Relaxed point defects in Na3ErV2O8 (P21/c)

Each is one defect in a periodic cell, named by the atoms that it adds and removes. Nearby atoms may have rearranged, and its site needn't be the most stable one. Unless it was free, the lattice is the bulk crystal's, which may come from another functional.

Cu in place of one Na atom (CuEr8Na23O64V16), relaxed in r2SCAN:
112
Lattice="0.3869 9.7011 7.142 -0.3869 9.7011 -7.142 -10.543 0 7.1592" pbc="T T T"
O -0.566 8.403 -5.431
O -2.01 10.953 -3.763
O -3.864 8.39 -3.355
O -1.253 8.358 -2.194
Na -0.153 6.205 -2.1
Na -0.17 15.901 -2.099
V -2.924 7.919 -1.983
O -5.192 11.064 -1.848
O -3.16 6.211 -1.716
Na -2.75 11.058 -1.47
O -1.686 3.497 -1.398
O -1.671 13.207 -1.421
O -3.52 8.749 -0.657
O -4.557 13.28 -0.213
Er -2.735 4.848 0.013
Cu -10.921 9.701 0.018
Na -5.449 9.72 0.017
Na 0.001 9.698 -0.004
Er -2.732 14.55 0.002
O -6.364 6.12 0.201
O -0.91 6.139 0.197
O -0.904 15.813 0.185
O -1.678 0.879 0.66
O -7.396 10.642 0.686
O -1.913 10.658 0.678
O -3.798 6.174 1.441
O -3.792 15.895 1.425
Na -2.684 18.027 1.438
Na -2.695 8.319 1.485
Na -8.197 8.379 1.452
V 0.018 16.36 1.543
V -5.477 6.617 1.599
V -0.006 6.624 1.586
V -5.47 16.327 1.606
O -2.267 3.427 1.701
O -7.722 13.205 1.742
O -2.294 13.189 1.741
O -5.718 8.33 1.847
V -2.45 1.706 1.937
O -0.241 8.335 1.853
V -7.977 11.496 2.009
V -2.536 11.476 1.997
O -4.12 1.214 2.06
Na -5.281 3.425 2.082
O -4.214 11.041 2.149
Na -5.293 13.201 2.106
O -9.65 11.101 2.217
O -6.1 5.794 2.914
O -0.625 5.786 2.895
O -6.067 15.512 2.939
O -0.606 15.592 2.899
O -7.079 10.989 3.394
O -1.642 10.973 3.388
Na -7.997 4.797 3.604
Na -2.532 4.805 3.576
Er -10.717 9.702 3.557
Er -5.273 9.7 3.577
Er 0.175 9.697 3.597
Na -8.012 14.597 3.578
Na -2.537 14.59 3.555
O -8.9 8.426 3.766
O -3.469 8.406 3.761
O -4.474 3.885 4.215
O -4.44 13.603 4.241
O -9.935 3.801 4.254
O -9.918 13.614 4.257
O -0.893 8.29 4.924
Na -5.249 6.2 5.048
O -6.329 8.359 5.007
V -2.566 7.902 5.142
Na -5.257 15.97 5.07
O -6.418 18.183 5.094
V -8.006 7.921 5.157
V -8.089 17.694 5.219
O -10.297 11.064 5.3
O -4.827 11.068 5.307
O -8.247 6.207 5.412
O -2.824 6.195 5.416
V -5.072 3.07 5.548
O -8.274 15.973 5.456
V -10.56 3.037 5.611
V -10.535 12.774 5.567
V -5.064 12.782 5.556
Na -7.854 1.368 5.709
O -6.75 3.503 5.73
Na -2.344 11.019 5.706
Na -7.846 11.08 5.672
O -6.743 13.227 5.713
O -8.63 8.738 6.477
O -3.138 8.762 6.465
O -8.857 18.522 6.499
O -9.638 3.587 6.967
O -9.631 13.262 6.956
O -4.176 13.279 6.953
Na -5.093 9.675 7.134
Er -7.805 14.551 7.143
Er -7.81 4.849 7.152
O -5.983 6.116 7.366
O -7.019 10.65 7.81
O -8.87 6.19 8.575
Na -7.793 8.34 8.624
O -8.856 15.901 8.551
O -7.381 13.187 8.869
O -5.35 8.334 9.001
V -7.616 11.478 9.137
Na -10.367 3.5 9.251
O -9.287 11.039 9.348
Na -10.388 13.192 9.252
O -6.675 11.008 10.508
Er -4.882 9.699 10.718
O -8.529 8.45 10.921
O -9.976 10.993 12.587

Cu in place of one Na atom (CuEr8Na23O64V16, charge +2), relaxed in r2SCAN:
112
Lattice="0.3869 9.7011 7.142 -0.3869 9.7011 -7.142 -10.543 0 7.1592" pbc="T T T"
Cu -0.389 9.695 -7.108
O -0.563 8.57 -5.605
O -1.937 10.98 -3.81
O -3.938 8.357 -3.347
O -1.292 8.377 -2.297
Na -0.186 15.864 -2.202
Na -0.15 6.293 -2.117
V -2.94 7.932 -2.001
O -5.219 11.064 -1.866
O -3.162 6.219 -1.732
Na -2.731 11.058 -1.398
O -1.64 13.179 -1.374
O -1.642 3.44 -1.302
O -3.503 8.78 -0.672
O -4.55 13.283 -0.248
Er -2.75 4.877 -0.022
Na -5.435 9.733 0.022
Er -2.751 14.547 -0.037
O -0.917 6.157 0.141
O -0.891 15.848 0.118
O -6.351 6.109 0.215
O -1.576 0.845 0.561
O -7.415 10.624 0.645
O -1.859 10.685 0.759
O -3.784 15.887 1.441
V 0.024 16.444 1.429
O -3.783 6.126 1.484
V -0.029 6.622 1.546
Na -8.085 8.356 1.52
Na -2.701 8.352 1.457
Na -2.835 18.067 1.477
V -5.466 6.596 1.618
V -5.464 16.33 1.63
O -2.264 3.39 1.676
O -2.3 13.23 1.743
O -5.679 8.317 1.84
O -7.698 13.183 1.753
V -2.368 1.691 1.909
O -0.262 8.33 1.871
Na -5.259 3.374 2.028
V -7.99 11.474 1.971
V -2.52 11.524 2.044
O -4.002 1.161 2.056
Na -5.273 13.179 2.066
O -9.677 11.101 2.166
O -4.19 11.056 2.168
O -0.656 5.748 2.828
O -0.594 15.765 2.825
O -6.125 5.8 2.925
O -6.058 15.541 2.977
Na -2.691 4.993 3.416
O -7.125 10.917 3.353
Na -2.686 14.827 3.37
O -1.623 11.063 3.464
Er -10.621 9.737 3.63
Er -5.267 9.693 3.558
Er 0.08 9.683 3.568
O -8.919 8.357 3.749
Na -7.865 14.441 3.717
Na -7.851 4.569 3.784
O -3.43 8.441 3.756
O -4.487 3.872 4.171
O -4.415 13.59 4.21
O -9.9 3.526 4.324
O -9.887 13.663 4.331
O -0.884 8.285 4.968
O -6.335 8.352 5.007
Na -5.269 6.2 5.067
Na -5.275 15.997 5.112
V -8.007 7.879 5.15
V -2.57 7.919 5.156
O -6.534 18.276 5.165
O -10.231 11.078 5.321
O -4.903 11.078 5.291
V -8.168 17.729 5.298
O -8.232 6.167 5.417
O -2.853 6.212 5.404
V -5.071 3.076 5.517
V -5.073 12.8 5.523
O -8.264 16.024 5.481
Na -7.729 1.378 5.645
Na -7.78 11.088 5.623
V -10.504 12.788 5.619
V -10.556 2.935 5.742
O -6.75 3.525 5.711
Na -2.476 11.052 5.692
O -6.751 13.293 5.659
O -8.649 8.693 6.459
O -3.158 8.787 6.467
O -8.986 18.526 6.655
O -4.168 13.271 6.92
O -9.637 3.555 7.037
Na -5.237 9.525 6.994
O -9.626 13.265 7.024
Er -7.783 4.856 7.196
Er -7.783 14.531 7.173
Na -10.385 9.868 7.309
O -5.976 6.113 7.394
O -7.04 10.655 7.781
O -8.88 15.974 8.452
O -8.894 6.203 8.552
Na -7.81 8.314 8.627
O -7.408 13.178 8.889
O -5.344 8.344 8.993
V -7.638 11.461 9.116
O -9.3 10.98 9.337
Na -10.395 13.17 9.296
Na -10.347 3.548 9.36
O -6.677 10.999 10.475
Er -4.899 9.701 10.711
O -8.589 8.475 11.021
O -9.993 10.805 12.819

Cu in place of one Na atom (CuEr8Na23O64V16, charge +1, atomic moments summing to 1 μB), relaxed in r2SCAN:
112
Lattice="0.3869 9.7011 7.142 -0.3869 9.7011 -7.142 -10.543 0 7.1592" pbc="T T T"
Cu -0.386 9.701 -7.117
O -0.552 8.502 -5.537
O -1.975 10.986 -3.775
O -3.91 8.37 -3.365
O -1.284 8.348 -2.278
Na -0.162 15.877 -2.177
Na -0.151 6.242 -2.126
V -2.941 7.924 -2.004
O -5.22 11.068 -1.862
O -3.185 6.215 -1.728
Na -2.734 11.054 -1.424
O -1.642 13.182 -1.376
O -1.648 3.465 -1.325
O -3.508 8.777 -0.679
O -4.557 13.291 -0.246
Er -2.745 4.869 -0.014
Na -5.457 9.703 -0.005
Er -2.739 14.549 -0.031
O -0.901 15.84 0.141
O -6.354 6.101 0.226
O -0.929 6.171 0.157
O -1.639 0.888 0.637
O -7.414 10.625 0.658
O -1.871 10.68 0.727
O -3.778 15.889 1.44
O -3.79 6.143 1.479
Na -8.146 8.355 1.486
Na -2.69 8.354 1.453
V 0.014 16.414 1.473
Na -2.775 18.071 1.456
V -5.471 6.606 1.623
V -0.026 6.634 1.556
V -5.46 16.324 1.627
O -2.296 3.424 1.697
O -7.692 13.189 1.748
O -2.308 13.217 1.74
O -5.699 8.325 1.838
V -2.419 1.715 1.94
O -0.248 8.342 1.875
Na -5.256 3.386 2.029
V -7.985 11.481 1.984
V -2.52 11.507 2.028
O -4.068 1.198 2.075
Na -5.27 13.171 2.061
O -4.192 11.042 2.158
O -9.667 11.109 2.193
O -0.649 5.767 2.848
O -0.6 15.679 2.846
O -6.118 5.812 2.94
O -6.051 15.53 2.972
Na -2.685 4.993 3.423
O -7.099 10.949 3.364
O -1.625 11.029 3.437
Na -2.675 14.791 3.395
Er -10.677 9.717 3.59
Er -5.266 9.694 3.559
Er 0.134 9.698 3.604
Na -7.866 14.435 3.716
Na -7.864 4.604 3.765
O -8.911 8.395 3.769
O -3.443 8.425 3.752
O -4.49 3.877 4.175
O -4.427 13.58 4.203
O -9.908 3.655 4.306
O -9.891 13.645 4.314
O -0.883 8.282 4.952
O -6.331 8.368 5.016
Na -5.274 6.206 5.082
V -2.566 7.915 5.147
Na -5.285 15.998 5.115
O -6.466 18.232 5.134
V -8.007 7.899 5.163
O -10.254 11.066 5.311
O -4.878 11.07 5.295
V -8.116 17.702 5.256
O -8.225 6.185 5.421
O -2.852 6.211 5.408
V -5.077 3.078 5.52
V -5.072 12.79 5.523
O -8.233 15.987 5.463
Na -7.803 11.077 5.63
V -10.509 12.775 5.605
Na -7.779 1.36 5.67
V -10.549 2.976 5.695
O -6.758 3.521 5.71
Na -2.427 11.054 5.719
O -6.75 13.269 5.67
O -8.636 8.704 6.486
O -3.148 8.786 6.459
O -8.915 18.499 6.562
O -4.171 13.278 6.915
O -9.635 3.563 7.021
Na -5.212 9.545 7.016
O -9.618 13.245 7.008
Er -7.799 4.851 7.189
Er -7.794 14.536 7.168
Na -10.388 9.87 7.311
O -5.972 6.101 7.393
O -7.035 10.653 7.79
O -8.895 6.204 8.547
O -8.882 15.946 8.479
Na -7.805 8.308 8.658
O -7.384 13.179 8.888
O -5.345 8.335 8.992
V -7.632 11.467 9.122
Na -10.376 3.537 9.34
O -9.302 11.009 9.336
Na -10.398 13.207 9.295
O -6.693 10.989 10.491
Er -4.894 9.7 10.708
O -8.553 8.453 10.973
O -9.993 10.884 12.736

Cu in place of one Na atom (CuEr8Na23O64V16, charge +2), loosely relaxed in HSE06:
112
Lattice="0.3869 9.7011 7.142 -0.3869 9.7011 -7.142 -10.543 0 7.1592" pbc="T T T"
Cu -0.389 9.693 -7.111
O -0.558 8.57 -5.616
O -1.931 10.982 -3.832
O -3.942 8.354 -3.332
O -1.309 8.382 -2.309
Na -0.192 15.871 -2.198
Na -0.151 6.296 -2.114
V -2.943 7.936 -2
O -5.227 11.076 -1.872
O -3.152 6.233 -1.726
Na -2.73 11.064 -1.405
O -1.624 13.184 -1.366
O -1.62 3.444 -1.294
O -3.494 8.776 -0.683
O -4.544 13.278 -0.265
Er -2.749 4.875 -0.024
Na -5.432 9.736 0.023
Er -2.75 14.547 -0.037
O -0.896 15.852 0.136
O -6.359 6.115 0.231
O -0.922 6.16 0.157
O -1.567 0.844 0.565
O -7.418 10.633 0.655
O -1.867 10.689 0.767
O -3.801 15.885 1.428
V 0.019 16.443 1.427
O -3.802 6.119 1.468
V -0.033 6.618 1.547
Na -2.704 8.342 1.462
Na -8.087 8.352 1.526
Na -2.834 18.059 1.478
V -5.47 6.594 1.617
V -5.468 16.326 1.631
O -2.269 3.368 1.672
O -7.704 13.173 1.747
O -2.307 13.217 1.737
O -5.672 8.305 1.843
V -2.361 1.681 1.903
O -0.253 8.318 1.874
Na -5.259 3.368 2.02
V -7.984 11.472 1.97
V -2.517 11.52 2.042
O -3.98 1.158 2.067
Na -5.269 13.173 2.062
O -9.656 11.097 2.177
O -4.173 11.051 2.178
O -0.652 5.755 2.819
O -0.587 15.775 2.812
O -6.119 5.807 2.914
O -6.05 15.546 2.966
O -7.115 10.924 3.336
Na -2.691 4.988 3.419
O -1.618 11.064 3.447
Na -2.684 14.823 3.374
Er -10.62 9.739 3.63
Er -5.267 9.693 3.558
Er 0.077 9.68 3.568
Na -7.865 14.443 3.717
Na -7.854 4.574 3.781
O -8.926 8.355 3.765
O -3.437 8.437 3.774
O -4.495 3.865 4.179
O -4.422 13.583 4.222
O -9.908 3.521 4.34
O -9.891 13.658 4.341
O -0.904 8.29 4.959
O -6.352 8.356 4.995
Na -5.271 6.206 5.072
Na -5.277 16.005 5.116
V -8.011 7.882 5.15
V -2.575 7.921 5.157
O -6.556 18.277 5.153
O -10.242 11.093 5.316
O -4.909 11.091 5.286
V -8.175 17.737 5.302
O -8.225 6.181 5.422
O -2.845 6.223 5.41
V -5.067 3.079 5.516
V -5.07 12.802 5.523
O -8.261 16.044 5.485
Na -7.729 1.382 5.642
Na -7.78 11.094 5.618
V -10.501 12.795 5.618
V -10.55 2.936 5.745
O -6.732 3.527 5.723
Na -2.475 11.058 5.688
O -6.734 13.297 5.676
O -8.64 8.688 6.449
O -3.153 8.781 6.457
O -8.991 18.528 6.649
O -4.16 13.265 6.903
O -9.633 3.55 7.023
Na -5.237 9.525 6.995
O -9.622 13.262 7.009
Er -7.785 4.855 7.196
Er -7.785 14.533 7.175
Na -10.386 9.867 7.306
O -5.983 6.117 7.411
O -7.048 10.659 7.792
O -8.901 15.972 8.445
O -8.911 6.2 8.542
Na -7.811 8.307 8.636
O -7.418 13.165 8.884
O -5.336 8.331 8.998
V -7.634 11.457 9.116
Na -10.395 13.167 9.295
Na -10.343 3.544 9.358
O -9.281 10.975 9.353
O -6.669 11.002 10.459
Er -4.897 9.701 10.711
O -8.595 8.468 11.04
O -9.997 10.807 12.831

Cu in place of one Na atom (CuEr8Na23O64V16, charge +1, atomic moments summing to 1 μB), relaxed in HSE06:
112
Lattice="0.3869 9.7011 7.142 -0.3869 9.7011 -7.142 -10.543 0 7.1592" pbc="T T T"
O -0.543 8.489 -5.535
O -1.971 10.989 -3.792
O -3.917 8.366 -3.346
O -1.302 8.351 -2.286
Na -0.167 15.884 -2.173
Na -0.15 6.245 -2.118
V -2.945 7.928 -2.002
O -5.227 11.079 -1.866
O -3.177 6.229 -1.724
Na -2.735 11.064 -1.432
O -1.625 13.188 -1.368
O -1.629 3.471 -1.32
O -3.502 8.773 -0.689
O -4.55 13.287 -0.263
Er -2.744 4.867 -0.016
Cu -10.927 9.7 0.042
Na -5.459 9.703 -0.004
Er -2.738 14.55 -0.031
O -6.361 6.106 0.241
O -0.934 6.173 0.177
O -0.905 15.845 0.158
O -1.643 0.891 0.646
O -7.42 10.631 0.668
O -1.88 10.685 0.734
O -3.796 15.888 1.427
O -3.806 6.138 1.465
Na -8.143 8.345 1.494
Na -2.691 8.347 1.457
V 0.01 16.41 1.476
Na -2.773 18.066 1.463
V -5.474 6.602 1.622
V -0.03 6.631 1.56
V -5.464 16.321 1.628
O -2.301 3.408 1.693
O -7.702 13.175 1.742
O -2.314 13.204 1.734
O -5.69 8.312 1.842
V -2.415 1.709 1.937
O -0.239 8.329 1.879
Na -5.255 3.381 2.022
V -7.981 11.477 1.982
V -2.517 11.503 2.024
O -4.05 1.197 2.09
Na -5.269 13.165 2.056
O -4.175 11.038 2.168
O -9.648 11.099 2.2
O -0.644 5.773 2.839
O -0.592 15.684 2.839
O -6.109 5.818 2.929
O -6.044 15.534 2.961
O -7.093 10.954 3.346
Na -2.686 4.99 3.427
O -1.62 11.031 3.417
Na -2.675 14.788 3.397
Er -10.678 9.715 3.589
Er -5.267 9.694 3.56
Er 0.135 9.697 3.605
Na -7.866 14.433 3.713
Na -7.865 4.61 3.762
O -8.917 8.393 3.789
O -3.448 8.421 3.77
O -4.499 3.871 4.186
O -4.434 13.574 4.214
O -9.917 3.654 4.316
O -9.897 13.639 4.321
O -0.902 8.291 4.946
O -6.347 8.371 5.007
Na -5.274 6.213 5.087
Na -5.287 16.002 5.119
O -6.484 18.232 5.119
V -8.009 7.903 5.165
V -2.571 7.92 5.151
O -10.265 11.08 5.305
O -4.885 11.083 5.291
V -8.119 17.705 5.258
O -8.218 6.198 5.425
O -2.844 6.224 5.413
V -5.073 3.08 5.52
V -5.069 12.793 5.523
O -8.23 16.002 5.466
Na -7.802 11.084 5.625
V -10.506 12.78 5.603
Na -7.78 1.365 5.663
V -10.545 2.978 5.692
O -6.74 3.523 5.721
Na -2.426 11.063 5.714
O -6.734 13.273 5.685
O -8.627 8.701 6.474
O -3.144 8.782 6.452
O -8.905 18.493 6.553
O -4.164 13.273 6.899
O -9.63 3.558 7.002
Na -5.212 9.55 7.019
O -9.614 13.242 6.991
Er -7.8 4.85 7.188
Er -7.795 14.537 7.17
Na -10.39 9.869 7.308
O -5.98 6.106 7.41
O -7.044 10.659 7.801
O -8.912 6.199 8.539
O -8.9 15.94 8.473
Na -7.806 8.301 8.661
O -7.393 13.167 8.884
O -5.339 8.324 8.997
V -7.629 11.464 9.122
Na -10.372 3.528 9.334
O -9.284 11.006 9.347
Na -10.398 13.204 9.292
O -6.684 10.994 10.473
Er -4.894 9.701 10.708
O -8.555 8.445 10.988
O -9.999 10.896 12.733

Cu in place of one Na atom (CuEr8Na23O64V16), relaxed in HSE06:
112
Lattice="0.3869 9.7011 7.142 -0.3869 9.7011 -7.142 -10.543 0 7.1592" pbc="T T T"
O -0.57 8.367 -5.375
O -2.018 10.966 -3.768
O -3.874 8.386 -3.332
O -1.276 8.368 -2.196
Na -0.156 6.222 -2.089
Na -0.172 15.911 -2.092
V -2.93 7.924 -1.977
O -5.203 11.076 -1.852
O -3.153 6.224 -1.709
Na -2.755 11.072 -1.468
O -1.663 3.51 -1.392
O -1.656 13.219 -1.41
O -3.519 8.744 -0.664
O -4.555 13.276 -0.231
Er -2.734 4.848 0.011
Cu -10.923 9.701 0.018
Na -5.458 9.714 0.014
Na 0 9.698 -0.004
Er -2.734 14.549 0.004
O -6.373 6.124 0.218
O -0.914 6.137 0.214
O -0.912 15.814 0.214
O -1.727 0.904 0.688
O -7.409 10.644 0.699
O -1.921 10.663 0.682
O -3.818 6.17 1.423
O -3.807 15.894 1.416
Na -2.698 8.31 1.489
Na -8.199 8.364 1.461
Na -2.687 18.026 1.451
V -5.482 6.617 1.598
V -0.007 6.617 1.586
V -5.47 16.325 1.609
V 0.01 16.346 1.56
O -2.29 3.425 1.708
O -7.726 13.193 1.732
O -2.303 13.175 1.736
O -0.229 8.319 1.849
O -5.71 8.319 1.85
V -2.465 1.717 1.955
V -7.972 11.495 2.011
V -2.532 11.47 1.992
O -4.12 1.227 2.085
Na -5.285 3.429 2.074
Na -5.289 13.187 2.103
O -4.194 11.031 2.158
O -9.628 11.102 2.251
O -6.095 5.804 2.903
O -0.616 5.79 2.885
O -6.056 15.515 2.93
O -0.597 15.58 2.9
O -7.063 11.001 3.376
O -1.635 10.969 3.364
Na -7.996 4.8 3.605
Na -2.532 4.81 3.581
Er -10.722 9.706 3.565
Er -5.271 9.699 3.576
Er 0.181 9.693 3.589
Na -8.01 14.59 3.573
Na -2.538 14.589 3.556
O -8.907 8.43 3.791
O -3.481 8.395 3.777
O -4.485 3.882 4.224
O -9.944 3.816 4.254
O -9.927 13.609 4.268
O -4.446 13.594 4.251
O -0.914 8.292 4.895
O -6.347 8.367 4.997
Na -5.252 6.213 5.051
V -2.569 7.903 5.141
Na -5.253 15.968 5.078
O -6.419 18.171 5.068
V -8.01 7.927 5.163
V -8.075 17.682 5.201
O -10.309 11.08 5.304
O -4.833 11.079 5.303
O -8.237 6.222 5.418
O -2.818 6.206 5.424
O -8.253 15.974 5.446
V -5.071 3.074 5.545
V -10.552 3.052 5.595
V -10.534 12.781 5.568
V -5.06 12.781 5.555
Na -7.852 1.372 5.699
O -6.735 3.505 5.738
Na -2.341 11.033 5.697
Na -7.843 11.088 5.665
O -6.723 13.229 5.73
O -8.622 8.733 6.473
O -3.127 8.758 6.452
O -8.809 18.497 6.47
O -9.631 3.586 6.939
O -9.627 13.263 6.939
O -4.167 13.273 6.935
Na -5.084 9.68 7.136
Er -7.806 14.551 7.143
Er -7.807 4.849 7.151
O -5.987 6.122 7.385
O -7.021 10.654 7.816
O -8.88 15.89 8.544
O -8.886 6.179 8.565
Na -7.788 8.327 8.624
O -7.388 13.174 8.862
O -5.339 8.322 9.006
V -7.61 11.474 9.13
Na -10.368 3.488 9.245
Na -10.384 13.176 9.243
O -9.264 11.03 9.349
O -6.666 11.012 10.485
Er -4.883 9.699 10.718
O -8.523 8.436 10.926
O -9.972 11.031 12.53
